AgAuIn2 (P-3m1)

This crystal was modelled from PdAuIn2 (P-3m1; itself a constructed crystal) by replacing Pd by Ag.

How was it computed?
We optimised the atoms and lattice with plane-wave r2SCAN in our DFT code, keeping the symmetry. For comparison we relaxed it with the hybrid HSE06 (our DFT code).

Computing times, on virtual CPUs of a shared AMD EPYC server
Method | k-points | One run
r2SCAN (our DFT code) | 10×10×6 | 30 s on 1 CPU
OFR2 (VASP) | 10×10×6 | not given
rSCAN (VASP) | 10×10×6 | not given
HSE06 (our DFT code) | 8×8×5 | 32 s on 4 CPUs
One run is the wall time to compute the 4-atom cell from scratch, at fixed geometry with those k-points, plus any analysis of its bands, orbitals and charges, which differs between methods.

A machine-learned potential finds that this structure, once disturbed, distorts and gains at least 6 meV per atom. The plasma energy is the unscreened one, from the bands' slopes on the Fermi surface, which was sampled on a fine grid of its own, and not on the k-mesh. It is not the plasmon's energy, which is shifted by transitions between bands. Among metals that have been measured, Drude fits to optical data mostly come within 10% of such values for simple and noble metals. They are up to about 40% lower for transition metals and their compounds, and lower still for strongly correlated ones. The mean over directions is a root mean square. Spin-orbit coupling can matter with Au: in tests on metals with 5d elements, it lowered the plasma energy by 5% typically and 17% at most. The product ρλ of resistivity and mean free path follows from the Fermi surface alone, which was sampled on a fine grid of its own, and not on the k-mesh. It assumes one mean free path λ for all electrons, and gives neither ρ nor λ by itself. The smaller it is, the less resistivity a thin film's or wire's surfaces add. As a guide to real films it is rough: among metals that have been measured, fits to resistivity against thickness match it for some, and are larger for most, at times tenfold. The mean over directions is a harmonic one. Spin-orbit coupling can matter with Au: in tests on W and Pt, it raised ρλ by 10 to 25%. HSE06 tends to make a metal's bands too wide and its moments too large, so a GGA is often nearer to measurement.

Where are the atoms?
The crystal is trigonal (P-3m1). Its primitive cell in fractional coordinates:
a, b, c = 4.294, 4.294, 5.664 Å; α, β, γ = 90°, 90°, 120°
Ag 0 0 0
In 0.3333 0.6667 0.2585
In 0.6667 0.3333 0.7415
Au 0 0 0.5

What does the calculation predict?
Property | r2SCAN | HSE06
Formation energy (eV/atom) | −0.159 | −0.124
Volume per atom (Å³) | 22.61 | 22.87
Drude plasma energy (mean over directions), in eV | 7.89 | n/a
Resistivity times mean free path, ρλ (mean over directions), in 10⁻¹⁶ Ω m² | 9.40 | n/a

It has no band gap in r2SCAN. It has none in HSE06 either.

What is known of its stability?
At 0 K, PBEsol in our DFT code finds almost no stiffness against one strain, though local-orbital PBEsol in the program SIESTA finds no imaginary vibration at the zone centre.